Relaxed point defects in Mg2Si5N8 (Cc)

Each is one defect in a periodic cell, named by the atoms that it adds and removes. Nearby atoms may have rearranged, and its site needn't be the most stable one. Unless it was free, the lattice is the bulk crystal's, which may come from another functional.

N in place of one Si atom (Mg12N49Si29, charge -5), loosely relaxed in r2SCAN:
90
Lattice="-3.4225 0 8.9078 -7.0522 -8.0329 -0.0057 7.0522 -8.0329 0.0057" pbc="T T T"
Mg 0.047 -14.799 0.049
Si 2.921 -5.346 0.085
Si 3.005 -10.649 0.177
Si -3.851 -7.982 0.191
Mg -0.21 -7.03 0.58
Si -2.728 -10.666 0.717
Si 4.418 -7.963 0.7
Si -2.607 -5.29 0.698
N -3.869 -11.94 0.964
N 3.208 -9.159 0.989
N -3.919 -6.416 0.972
N 3.576 -6.543 1.128
Mg 0.385 -1.392 1.099
Mg 0.19 -12.095 1.194
N -3.813 -9.414 1.21
N -3.365 -3.786 1.195
N -1.237 -10.647 1.53
N 5.913 -7.952 1.508
N -1.17 -5.367 1.639
N 0.558 -13.967 2.068
N 0.549 -8.59 2.07
N 0.575 -3.241 2.064
Si 2.184 -8.95 2.378
Si -4.844 -6.297 2.408
Si 2.221 -3.637 2.384
Si -0.724 -14.908 2.84
Si -0.733 -9.53 2.805
Si 3.583 -6.279 2.833
Si -0.683 -4.217 2.825
Si -3.537 -9.033 2.855
Si -3.491 -3.62 2.887
N 2.319 -10.5 3.187
N -4.76 -7.879 3.174
N 2.307 -5.189 3.176
N -2.014 -8.49 3.319
N -1.953 -13.819 3.409
N 3.102 -7.869 3.433
N -4.069 -5.155 3.447
N -3.96 -10.621 3.494
N -1.965 -3.205 3.567
N -0.28 -10.554 4.123
N -7.38 -7.959 4.126
N -0.242 -5.115 4.247
Mg -1.569 -6.756 4.351
Mg -1.681 -1.338 4.496
Mg -1.581 -12.066 4.567
Si 1.327 -10.631 4.592
Si -5.731 -7.987 4.586
Si 1.392 -5.306 4.606
Si 2.841 -7.988 5.143
Si -4.267 -10.715 5.183
Si -4.451 -5.397 5.16
N -5.612 -6.549 5.404
N -5.407 -9.451 5.478
N 1.792 -6.684 5.526
N -5.161 -12.085 5.649
N 1.871 -9.332 5.593
Mg -1.488 -4.072 5.574
N -5.37 -3.956 5.558
N -2.877 -5.653 5.81
N 4.32 -8.171 5.943
N -2.786 -10.917 6.018
Mg -7.624 -6.804 6.059
N -0.852 -7.355 6.261
N -1.058 -2.168 6.504
N -0.977 -12.842 6.609
Mg -1.613 -9.264 6.625
Si -6.472 -9.701 6.833
Si 0.67 -6.941 6.8
Si 0.654 -12.258 6.932
Si -2.297 -6.699 7.105
Si -5.187 -12.375 7.335
Si -2.353 -12.006 7.323
Si 1.848 -9.615 7.286
Si -2.354 -1.177 7.271
N 0.407 -10.57 7.549
N -6.528 -8.152 7.565
N 0.55 -5.397 7.613
N -2.916 -8.105 7.724
N -5.633 -10.78 7.942
N 1.448 -8.022 7.931
N -3.705 -2.153 7.923
N -3.695 -12.95 7.975
N -5.459 -5.012 8.053
N -2.099 -5.578 8.479
N -9.021 -8.214 8.622
N -2.041 -11.018 8.715
Mg -3.837 -9.529 8.711
Mg -3.634 -4.175 8.743
N -5.495 -8.013 8.831

N in place of one Si atom (Mg12N49Si29, charge +2, atomic moments summing to 0.7 μB), loosely relaxed in r2SCAN:
90
Lattice="-3.4225 0 8.9078 -7.0522 -8.0329 -0.0057 7.0522 -8.0329 0.0057" pbc="T T T"
Mg 0.022 -9.415 0.139
Si -3.854 -7.956 0.105
Si 2.984 -5.367 0.129
Si 3.032 -10.673 0.184
Si -2.615 -10.71 0.696
Si 4.462 -7.992 0.715
Si -2.57 -5.264 0.736
N -3.863 -11.905 0.958
N 3.284 -9.219 1.05
N -3.688 -6.542 1.041
N -3.383 -9.238 1.128
Mg 0.322 -1.402 1.06
Mg 0.297 -12.092 1.156
N 3.628 -6.567 1.166
N -3.461 -3.888 1.231
N -1.129 -10.621 1.547
N 5.979 -7.91 1.509
N -1.105 -5.217 1.641
Mg 0.575 -6.496 1.657
N 0.669 -13.936 2.066
N 0.623 -8.564 2.082
N 0.605 -3.155 2.16
Si 2.26 -9.055 2.426
Si -4.765 -6.364 2.413
Si 2.223 -3.687 2.388
Si -0.662 -14.834 2.802
Si -0.689 -9.503 2.836
Si -3.46 -9.045 2.846
Si 3.578 -6.356 2.867
Si -0.7 -4.048 2.879
Si -3.506 -3.675 2.926
N 2.161 -5.336 3.082
N 2.217 -10.645 3.172
N -4.764 -7.947 3.192
N -3.894 -10.674 3.435
N -1.977 -13.845 3.501
N -1.979 -8.498 3.507
N 3.135 -7.963 3.488
N -3.905 -5.332 3.565
N -2.015 -3.118 3.577
N -0.317 -10.452 4.235
N -7.358 -7.74 4.222
N -0.342 -5.095 4.232
Mg -1.843 -6.554 4.304
Mg -1.691 -11.971 4.437
Mg -1.773 -1.197 4.398
Si 1.296 -10.754 4.618
Si -5.774 -8.144 4.559
Si 1.284 -5.41 4.596
Si -4.287 -10.804 5.13
Si 2.709 -8.076 5.176
Si -4.353 -5.398 5.274
N -5.506 -9.603 5.389
N 1.466 -6.893 5.434
N -5.573 -4.223 5.463
Mg -1.466 -14.631 5.592
N -5.098 -12.24 5.596
N 1.949 -9.54 5.635
Mg -1.452 -9.313 5.57
Mg -1.452 -3.915 5.591
N -5.114 -6.973 5.796
N -2.823 -10.824 5.984
N 4.204 -8.096 5.99
N -2.87 -5.379 6.077
N -1.063 -2.078 6.498
N -1.081 -12.834 6.593
N -1.163 -7.512 6.555
Si -6.475 -9.784 6.795
Si 0.539 -12.35 6.936
Si 0.485 -7.05 6.856
N -5.027 -7.515 7.049
Si -2.41 -6.548 7.241
Si -2.351 -1.156 7.247
Si -5.195 -12.439 7.314
Si -2.4 -11.901 7.304
Si 1.879 -9.685 7.343
N -6.231 -8.109 7.495
N 0.545 -10.738 7.639
N 0.48 -5.443 7.576
N -3.912 -7.621 7.701
N -5.644 -10.826 7.906
N 1.393 -8.094 7.923
N -3.691 -12.914 7.985
N -5.51 -5.158 8.029
N -3.639 -2.142 7.976
N -8.899 -8.203 8.574
Mg -3.59 -4.206 8.563
N -2.022 -10.915 8.689
N -2.107 -5.737 8.727
Mg -3.331 -14.77 8.896

N in place of one Si atom (Mg12N49Si29, charge -2, atomic moments summing to 0.7 μB), loosely relaxed in r2SCAN:
90
Lattice="-3.4225 0 8.9078 -7.0522 -8.0329 -0.0057 7.0522 -8.0329 0.0057" pbc="T T T"
Mg 0.076 -9.297 0.037
Mg 0.118 -4.046 0.043
Mg 0.115 -14.663 0.141
Si 3.058 -10.684 0.147
Si -3.967 -8 0.101
Si 3.137 -5.41 0.203
Si -2.606 -10.688 0.663
Si -2.522 -5.333 0.676
Si 4.533 -8.066 0.76
N -3.74 -11.949 1.016
N 3.266 -9.217 1.028
N -3.595 -6.619 1.026
Mg 0.313 -12.004 1.119
N -3.507 -9.311 1.117
N -3.389 -3.912 1.143
N 3.875 -6.566 1.259
Mg -6.377 -9.295 1.38
N -1.116 -10.516 1.484
N -1.046 -5.198 1.517
Mg 0.604 -6.508 1.579
N 6.028 -8.228 1.667
N 0.83 -13.749 1.784
N 0.637 -8.545 2.096
N 0.672 -3.216 2.096
Si -4.794 -6.308 2.278
Si 2.263 -9.053 2.431
Si 2.284 -3.769 2.409
Si -0.705 -9.454 2.81
Si -3.528 -9.049 2.814
Si -0.674 -4.097 2.825
Si -3.483 -3.706 2.846
N -1.296 -15.668 2.901
N -4.893 -7.983 3.001
Si 3.748 -6.394 3.013
N 2.097 -5.427 2.987
N 2.237 -10.662 3.142
N -3.933 -10.652 3.45
N -2.039 -8.478 3.475
N 3.103 -8.008 3.51
N -3.861 -5.33 3.468
N -1.998 -3.155 3.522
N -7.533 -7.898 4.036
N -2.502 -13.57 4.135
N -0.32 -10.385 4.224
N -0.337 -5.124 4.201
Mg -1.858 -6.539 4.326
Si -5.857 -8.047 4.427
Si 1.315 -5.41 4.549
Mg -1.88 -1.289 4.478
Mg -1.729 -11.884 4.555
Si 1.307 -10.713 4.601
Si -4.354 -10.727 5.133
Si -4.363 -5.401 5.136
Si 2.732 -8.052 5.192
N -5.581 -9.5 5.357
N -5.519 -4.151 5.442
Mg -1.543 -14.57 5.53
N -5.261 -6.822 5.503
N 1.539 -6.844 5.472
N -5.188 -12.163 5.557
N 1.926 -9.501 5.637
Mg -1.5 -9.237 5.574
Mg -1.449 -3.98 5.598
N -2.883 -10.725 6.007
N 4.21 -8.135 6.025
N -2.873 -5.481 6.004
N -1.11 -2.129 6.511
N -1.07 -12.755 6.604
N -1.06 -7.482 6.557
Si -6.531 -9.708 6.796
Si 0.56 -12.363 6.88
Si 0.569 -7.045 6.883
Si -5.187 -7.063 7.228
Si -5.188 -12.395 7.269
Si -2.403 -11.846 7.282
Si 1.93 -9.733 7.344
Si -2.384 -6.588 7.297
Si -2.388 -1.186 7.296
N 0.613 -10.792 7.646
N -6.487 -8.138 7.56
N 0.585 -5.467 7.629
N -3.685 -7.61 7.803
N -3.686 -12.851 7.924
N -5.682 -10.803 7.869
N -5.602 -5.457 7.878
N -3.622 -2.243 7.937
N 1.479 -8.124 7.971
N -1.998 -10.854 8.656
N -9.032 -8.223 8.654
N -1.938 -5.69 8.737

N in place of one Si atom (Mg12N49Si29, charge -4, atomic moments summing to 0.7 μB), loosely relaxed in r2SCAN:
90
Lattice="-3.4225 0 8.9078 -7.0522 -8.0329 -0.0057 7.0522 -8.0329 0.0057" pbc="T T T"
Si 2.924 -5.317 0.095
Si 2.992 -10.65 0.169
Si -4.04 -7.975 0.202
Si -2.676 -10.669 0.75
Si 4.38 -7.953 0.688
Mg -0.138 -7.043 0.653
Si -2.602 -5.271 0.705
N -3.888 -11.89 0.97
N 3.187 -9.155 0.986
N -3.861 -6.464 0.991
N 3.594 -6.507 1.145
Mg 0.242 -1.441 1.07
Mg 0.208 -12.136 1.185
N -3.626 -9.309 1.213
N -3.382 -3.791 1.203
N 5.882 -7.96 1.476
N -1.207 -10.687 1.604
N -1.164 -5.364 1.635
N 0.57 -14.008 2.024
N 0.549 -8.59 2.081
N 0.57 -3.232 2.078
Si 2.182 -8.956 2.388
Si -4.835 -6.312 2.416
Si 2.211 -3.631 2.403
Si -0.709 -14.946 2.793
Si -0.69 -4.213 2.826
Si -0.721 -9.519 2.851
Si -3.509 -9.004 2.888
Si 3.598 -6.283 2.855
Si -3.51 -3.627 2.897
N 2.292 -10.51 3.191
N -4.745 -7.872 3.205
N 2.333 -5.176 3.197
N -1.998 -8.489 3.4
N 3.104 -7.873 3.438
N -1.919 -13.867 3.476
N -3.982 -10.59 3.496
N -4.088 -5.163 3.454
N -1.981 -3.215 3.576
N -7.376 -8.023 4.051
N -0.293 -10.479 4.226
N -0.243 -5.112 4.24
Mg -1.587 -6.718 4.35
Mg -1.62 -11.997 4.539
Mg -1.676 -1.368 4.482
Si 1.331 -10.624 4.619
Si -5.756 -7.987 4.598
Si 1.389 -5.294 4.612
Si 2.843 -7.978 5.147
Si -4.295 -10.69 5.193
Si -4.493 -5.409 5.171
N -5.717 -6.529 5.392
N -5.403 -9.406 5.538
N 1.805 -6.668 5.533
N -5.201 -12.055 5.65
N 1.905 -9.331 5.604
Mg -1.477 -4.078 5.592
N -5.381 -3.958 5.567
Mg -7.913 -6.682 5.674
N -2.913 -5.657 5.826
N 4.346 -8.14 5.933
N -2.813 -10.911 6.013
N -0.843 -7.311 6.235
Mg -1.586 -9.244 6.379
N -1.026 -2.126 6.544
N -1.006 -12.833 6.577
Si 0.671 -6.924 6.799
Si 0.627 -12.29 6.923
Si -6.432 -9.69 6.907
Si -2.285 -6.698 7.103
Si -2.367 -1.191 7.247
Si -5.188 -12.373 7.334
Si -2.366 -12.006 7.307
Si 1.83 -9.623 7.288
N 0.406 -10.588 7.552
N 0.548 -5.388 7.623
N -2.857 -8.132 7.7
N -6.361 -8.194 7.83
N -3.699 -12.968 7.949
N 1.437 -8.018 7.925
N -3.711 -2.164 7.908
N -5.6 -10.802 7.979
N -5.482 -5.04 8.05
N -2.092 -5.579 8.482
N -9.078 -8.245 8.626
N -2.045 -11.061 8.727
Mg -3.67 -9.597 8.73
N -5.196 -8.118 8.665
Mg -3.651 -4.215 8.693
Mg -3.462 -14.818 8.9

Mg in place of one N atom (Mg13N47Si30, charge +1), loosely relaxed in r2SCAN:
90
Lattice="-3.4225 0 8.9078 -7.0522 -8.0329 -0.0057 7.0522 -8.0329 0.0057" pbc="T T T"
Mg -0.081 -4.064 0.002
Mg 0.027 -9.342 0.146
Si -4.036 -7.95 0.053
Si 3.023 -5.322 0.121
Si 3.034 -10.674 0.176
Si -2.614 -10.656 0.652
Si 4.458 -8.015 0.763
Si -2.615 -5.308 0.798
N -3.849 -6.496 0.941
N -3.817 -11.884 0.963
N -3.423 -9.219 1.044
N 3.222 -9.198 1.02
Mg 0.222 -12.074 1.122
N 3.629 -6.557 1.154
N -3.359 -3.83 1.193
Mg -6.525 -9.235 1.404
Mg 0.539 -6.547 1.539
N -1.165 -10.581 1.561
N 5.914 -7.957 1.656
N -1.185 -5.361 1.751
N 0.552 -13.891 2.044
N 0.573 -8.56 2.149
N 0.575 -3.224 2.054
Si -4.872 -6.349 2.328
Si 2.218 -9.056 2.429
Si 2.209 -3.707 2.355
Si -3.555 -9.053 2.734
N -4.998 -8.089 2.834
Si -0.716 -14.793 2.866
Si -0.767 -9.486 2.891
Si 3.542 -6.358 2.864
Si -0.708 -4.093 2.895
Si -3.497 -3.699 2.904
N 2.142 -5.329 3.077
N 2.233 -10.655 3.153
N -3.954 -10.664 3.406
N -3.93 -5.341 3.43
N -2.046 -13.836 3.549
N -2.134 -8.486 3.524
N 3.076 -7.951 3.467
N -2.016 -3.14 3.585
Mg -1.944 -6.391 3.887
N -0.322 -10.492 4.235
N -7.307 -7.643 4.305
N -0.326 -5.064 4.281
Mg -1.735 -11.954 4.432
Si -5.624 -7.848 4.455
Mg -1.648 -1.232 4.459
Si 1.313 -10.843 4.577
Si 1.286 -5.375 4.609
Si -4.297 -10.731 5.101
Si 2.694 -8.089 5.154
Si -4.525 -5.789 5.195
N -5.558 -4.317 5.428
N -5.272 -9.294 5.463
N 1.548 -6.829 5.488
N -5.111 -12.134 5.569
N 1.795 -9.508 5.617
Mg -1.559 -4.009 5.614
Mg -1.475 -14.651 5.663
N -2.848 -5.792 5.842
Mg -3.138 -8.503 5.863
N -2.807 -10.677 6.001
N 4.194 -8.175 5.953
Mg -0.694 -9.62 6.086
N -1.003 -2.073 6.453
N -1.104 -12.783 6.57
Si -6.442 -9.577 6.807
N -1.034 -7.66 6.771
Si 0.558 -12.395 6.898
Si 0.572 -7.037 6.909
Si -2.365 -1.229 7.235
Si -5.208 -12.346 7.285
Si -2.415 -11.866 7.304
Si 1.933 -9.721 7.331
Si -5.158 -6.852 7.291
Si -2.348 -6.607 7.317
N -6.501 -7.984 7.532
N 0.513 -10.732 7.578
N 0.531 -5.415 7.583
N -3.666 -7.679 7.768
N -3.623 -2.301 7.821
N -3.714 -12.874 7.942
N -5.627 -10.736 7.87
N 1.533 -8.094 7.981
N -5.551 -5.287 8.063
N -9.094 -8.26 8.616
N -2.024 -10.914 8.697
N -2.061 -5.588 8.688
Mg -3.512 -14.822 8.834

Mg in place of one N atom (Mg13N47Si30, charge +3), loosely relaxed in r2SCAN:
90
Lattice="-3.4225 0 8.9078 -7.0522 -8.0329 -0.0057 7.0522 -8.0329 0.0057" pbc="T T T"
Mg 0.02 -9.346 0.131
Si -4.06 -7.969 0.098
Si 3.017 -5.331 0.136
Si 3.02 -10.681 0.166
Si -2.643 -10.654 0.703
Si -2.601 -5.347 0.726
Si 4.447 -8.006 0.753
N -3.829 -11.892 0.98
N 3.243 -9.217 1.02
N -3.832 -6.521 0.982
Mg 0.212 -12.062 1.128
N -3.492 -9.22 1.129
N -3.369 -3.878 1.146
Mg 0.263 -1.383 1.08
N 3.617 -6.563 1.164
N -1.175 -10.558 1.572
N 5.918 -7.948 1.63
Mg 0.601 -6.519 1.616
N -1.166 -5.347 1.662
N 0.575 -3.232 2.014
N 0.583 -13.898 2.062
N 0.587 -8.551 2.129
Si 2.232 -9.038 2.413
Si -4.847 -6.314 2.365
Si 2.201 -3.686 2.362
Si -0.709 -14.797 2.847
Si -3.53 -9.027 2.825
Si -0.701 -4.093 2.841
Si -0.737 -9.479 2.891
Si 3.549 -6.348 2.867
Si -3.464 -3.65 2.853
N 2.256 -10.639 3.137
N 2.153 -5.314 3.087
N -4.793 -7.881 3.194
N -3.985 -10.64 3.437
N -2.031 -13.829 3.536
N 3.088 -7.948 3.472
N -3.912 -5.292 3.458
N -1.989 -3.123 3.532
N -2.077 -8.492 3.567
Mg -1.877 -6.419 3.858
N -0.298 -10.493 4.228
N -0.327 -5.084 4.219
N -7.347 -7.64 4.313
Mg -1.748 -11.921 4.398
Mg -1.717 -1.219 4.421
Si 1.334 -10.8 4.556
Si -5.752 -7.992 4.592
Si 1.282 -5.38 4.603
Si -4.319 -10.765 5.126
Si 2.681 -8.079 5.156
Si -4.331 -5.449 5.166
N -5.528 -4.244 5.45
N -5.355 -9.382 5.512
N 1.526 -6.834 5.477
Mg -1.572 -14.61 5.616
N -5.154 -12.148 5.595
N 1.802 -9.506 5.632
Mg -1.445 -3.976 5.59
Mg -2.973 -8.581 5.825
N -2.816 -5.63 5.916
N -2.823 -10.7 5.991
N 4.177 -8.177 5.954
Mg -0.595 -9.612 6.079
N -1.12 -12.78 6.545
N -1.048 -2.094 6.471
N -1.062 -7.648 6.701
Si 0.518 -12.388 6.872
Si -6.491 -9.671 6.857
Si 0.554 -7.034 6.896
Si -2.379 -1.209 7.234
Si -5.223 -12.369 7.314
Si -2.431 -11.867 7.299
Si 1.917 -9.714 7.348
Si -5.184 -7.015 7.268
Si -2.339 -6.594 7.308
N 0.519 -10.758 7.582
N -6.507 -8.06 7.565
N -3.664 -7.705 7.627
N 0.502 -5.425 7.585
N -5.657 -10.767 7.92
N -5.586 -5.421 7.918
N -3.647 -2.252 7.931
N -3.717 -12.879 7.953
N 1.486 -8.101 7.968
N -9.1 -8.242 8.612
N -2.035 -10.907 8.686
N -2.064 -5.643 8.71
Mg -3.472 -14.781 8.874
Mg -3.452 -4.112 8.902

Mg in place of one N atom (Mg13N47Si30, charge +5), loosely relaxed in r2SCAN:
90
Lattice="-3.4225 0 8.9078 -7.0522 -8.0329 -0.0057 7.0522 -8.0329 0.0057" pbc="T T T"
Mg -0.021 -4.147 0.002
Si 2.987 -10.636 0.125
Si -4.056 -8.003 0.138
Si 2.995 -5.306 0.113
Si -2.657 -10.666 0.701
Si 4.428 -7.968 0.712
Si -2.567 -5.238 0.714
Mg 0.086 -12.067 0.788
N -3.888 -11.84 0.944
N 3.202 -9.149 0.958
N -3.807 -6.484 0.96
Mg 0.216 -6.803 1.124
N 3.703 -6.488 1.141
N -3.383 -3.805 1.15
Mg 0.208 -1.439 1.096
N -3.354 -9.17 1.155
N -1.164 -5.338 1.617
N -1.254 -10.793 1.681
N 5.869 -8.085 1.672
N 0.545 -3.26 2.04
N 0.606 -8.642 2.057
Si 2.266 -8.977 2.395
Si 2.161 -3.645 2.35
Si -4.26 -6.459 2.54
Si -0.636 -9.583 2.812
Si 3.573 -6.255 2.82
Si -3.419 -9.054 2.867
Si -0.692 -4.214 2.859
Si -3.428 -3.555 2.851
Si -1.077 -15.209 3.03
N 2.354 -10.514 3.199
N -4.724 -7.916 3.197
N 2.338 -5.172 3.189
N -1.853 -13.739 3.384
N -4.003 -10.596 3.422
N 3.181 -7.857 3.466
N -4.053 -5.138 3.483
Mg -2.182 -11.613 3.649
N -1.922 -8.616 3.562
N -1.941 -3.208 3.577
N -0.258 -10.697 4.153
N -0.253 -5.201 4.207
N -7.359 -7.747 4.38
Mg -0.199 -12.963 4.608
Si 1.391 -10.666 4.6
Si -5.675 -8.004 4.645
Mg -1.484 -6.789 4.555
Si 1.368 -5.338 4.606
Mg -1.655 -1.442 4.588
Si -4.322 -10.715 5.152
Si 2.774 -8.009 5.163
Si -4.25 -5.333 5.226
N -5.418 -9.429 5.51
N 1.666 -6.751 5.533
N -5.46 -4.105 5.495
N -5.259 -12.053 5.603
N 1.865 -9.398 5.617
N -5.234 -6.682 5.62
Mg -1.276 -9.495 5.696
Mg -1.253 -4.101 5.695
N -2.77 -10.937 5.82
N -2.753 -5.544 5.946
N 4.207 -8.125 6.118
Mg -8.136 -7.001 6.289
N -1.036 -2.148 6.544
N -0.943 -12.947 6.592
N -1.024 -7.553 6.55
Si -6.464 -9.677 6.866
Si 0.57 -6.992 6.861
Si -6.421 -4.276 6.962
Si -2.339 -11.982 7.134
Si -5.22 -12.35 7.275
Si 1.872 -9.673 7.32
Si -5.174 -6.987 7.329
Si -2.363 -6.63 7.274
Si -2.382 -1.327 7.316
N 0.508 -10.7 7.582
N -6.581 -8.02 7.553
N 0.493 -5.373 7.562
N -3.685 -12.959 7.824
Mg -3.602 -15.022 7.949
N -3.701 -7.594 7.909
N -5.551 -10.718 7.957
N 1.525 -8.032 7.958
N -5.519 -5.359 7.967
N -3.707 -2.257 7.956
N -2.041 -10.976 8.562
Mg -3.425 -9.437 8.744
N -9.097 -8.283 8.659
N -2.041 -5.664 8.679

Mg in place of one N atom (Mg13N47Si30, charge -1), loosely relaxed in r2SCAN:
90
Lattice="-3.4225 0 8.9078 -7.0522 -8.0329 -0.0057 7.0522 -8.0329 0.0057" pbc="T T T"
Mg -0.025 -14.8 0.005
Mg -0.013 -4.02 0.041
Mg 0.037 -9.41 0.125
Si -4.037 -7.98 0.115
Si 3.042 -10.675 0.152
Si 3.041 -5.336 0.157
Si -2.61 -10.664 0.671
Si -2.634 -5.304 0.749
Si 4.495 -8.012 0.755
N -3.772 -11.913 1.009
N 3.285 -9.217 1.013
N -3.84 -6.51 0.979
Mg 0.263 -12.097 1.122
N -3.449 -9.263 1.091
Mg 0.291 -6.715 1.231
N 3.66 -6.571 1.169
N -3.382 -3.837 1.167
N -1.12 -10.623 1.507
Mg -6.455 -9.204 1.506
N 5.953 -7.94 1.632
N -1.119 -5.232 1.558
N 0.584 -13.891 2.048
N 0.66 -8.614 2.052
N 0.641 -3.207 2.114
Si 2.276 -9.065 2.412
Si -4.845 -6.364 2.424
Si 2.268 -3.698 2.403
Si -0.692 -9.492 2.788
Si -3.49 -8.993 2.821
N -4.994 -8.114 2.808
Si -0.669 -14.813 2.888
Si 3.563 -6.358 2.875
Si -0.68 -4.129 2.853
Si -3.446 -3.699 2.887
N 2.219 -5.296 3.14
N 2.282 -10.653 3.16
N -1.934 -8.409 3.242
N -3.813 -5.323 3.426
N -2.012 -13.847 3.544
N -3.872 -10.66 3.458
N 3.094 -7.951 3.473
N -1.959 -3.117 3.537
N -0.315 -10.483 4.18
Mg -1.984 -6.583 4.246
N -0.355 -5.129 4.243
N -7.268 -7.687 4.297
Mg -1.781 -11.921 4.377
Si -5.499 -7.79 4.497
Mg -1.596 -1.235 4.479
Si 1.318 -10.838 4.562
Si 1.276 -5.386 4.596
Si -4.346 -10.718 5.121
Si -4.52 -5.816 5.116
Si 2.699 -8.083 5.157
N -5.571 -4.297 5.402
N -5.431 -9.385 5.477
N 1.535 -6.835 5.486
Mg -1.445 -14.654 5.616
N -5.127 -12.155 5.583
N 1.8 -9.498 5.597
Mg -1.597 -3.973 5.573
Mg -0.828 -9.545 5.968
Mg -3.439 -8.526 6.05
N 4.19 -8.154 5.973
N -2.934 -5.543 5.995
N -2.857 -10.647 6.05
N -1.148 -12.769 6.513
N -1.084 -2.102 6.493
N -1.082 -7.566 6.699
Si 0.517 -12.384 6.832
Si -6.521 -9.624 6.821
Si 0.552 -7.022 6.904
Si -5.216 -12.355 7.298
Si -2.43 -11.867 7.293
Si 1.889 -9.719 7.309
Si -5.217 -6.893 7.272
Si -2.385 -6.512 7.317
Si -2.412 -1.22 7.268
N 0.467 -10.723 7.529
N -6.533 -8.038 7.571
N 0.54 -5.424 7.61
N -3.681 -2.276 7.849
N -5.664 -10.758 7.883
N -3.686 -7.593 7.949
N -3.716 -12.875 7.955
N 1.486 -8.101 7.958
N -5.673 -5.331 7.982
N -9.099 -8.273 8.647
N -2.014 -10.929 8.69
N -2.027 -5.57 8.715

Mg in place of one N atom (Mg13N47Si30, charge -3), loosely relaxed in r2SCAN:
90
Lattice="-3.4225 0 8.9078 -7.0522 -8.0329 -0.0057 7.0522 -8.0329 0.0057" pbc="T T T"
Mg 0.085 -9.399 0.058
Si 3.012 -10.725 0.185
Si -3.979 -8.05 0.157
Si 3.127 -5.418 0.252
Si -2.596 -10.714 0.686
Si -2.656 -5.367 0.731
Mg 0.064 -12.241 0.875
Si 4.517 -8.093 0.867
N -3.767 -6.606 0.991
N -3.699 -11.986 1.071
N 3.231 -9.26 1.062
N -3.427 -9.331 1.15
N -3.383 -3.889 1.213
Mg 0.367 -6.695 1.304
N 3.725 -6.641 1.281
N -1.089 -10.563 1.473
Mg -6.374 -9.123 1.637
Si -5.656 -6.181 1.562
N -1.203 -5.376 1.68
N 5.819 -8.243 1.931
N 0.653 -8.593 2.14
N 0.695 -3.224 2.124
Si 2.272 -3.79 2.418
Si 2.262 -9.09 2.473
Si -0.605 -14.715 2.758
Si -0.678 -9.525 2.801
Si -0.634 -4.096 2.794
Si -3.523 -9.145 2.852
Si -3.369 -3.649 2.935
Si 3.546 -6.404 2.978
N -4.912 -8.33 3.136
N 2.12 -5.414 3.111
N 2.292 -10.659 3.27
N -1.997 -8.539 3.441
Mg -2.023 -6.442 3.397
N -1.862 -3.021 3.43
Mg 1.184 -12.873 3.455
N -3.808 -10.826 3.483
N 3.147 -8.043 3.579
N -2.16 -13.872 3.762
N -3.615 -5.111 3.786
Mg -1.658 -1.025 3.782
N -0.301 -10.458 4.23
N -0.422 -5.152 4.197
Mg -1.884 -11.912 4.319
N -7.316 -7.625 4.337
Si -5.682 -8.034 4.574
Si 1.196 -5.419 4.585
Si 1.321 -10.638 4.707
Si -4.369 -10.747 5.139
Si 2.732 -8.015 5.278
Si -4.127 -5.338 5.366
N -5.26 -12.161 5.541
N -5.512 -9.516 5.479
Mg -1.538 -9.165 5.505
N 1.478 -6.846 5.51
N -5.523 -4.174 5.455
Mg -1.513 -3.902 5.488
Mg -1.495 -14.624 5.591
N -4.916 -6.843 5.638
N 1.886 -9.433 5.712
N -2.859 -10.744 5.945
N 4.098 -7.935 6.288
N -1.079 -12.794 6.549
N -2.878 -5.197 6.496
N -1.105 -2.141 6.528
N -1.093 -7.555 6.745
Si -6.547 -9.703 6.829
Si 0.529 -12.374 6.898
Si 0.525 -7.064 6.953
Si -5.251 -12.385 7.241
Si -2.397 -11.847 7.202
Si -5.147 -7.059 7.347
Si -2.374 -1.26 7.302
Si 1.894 -9.726 7.409
Si -2.338 -6.577 7.446
N -6.473 -8.13 7.601
N -3.709 -12.861 7.718
N 0.574 -10.8 7.668
N 0.577 -5.484 7.682
N -3.66 -2.293 7.833
N -5.699 -10.825 7.899
N -5.607 -5.416 7.935
N 1.5 -8.107 8.055
N -3.674 -7.547 8.083
Mg -3.366 -14.875 8.271
Mg -3.336 -4.192 8.414
N -2.02 -10.924 8.619
N -9.018 -8.414 8.709
N -1.93 -5.686 8.878
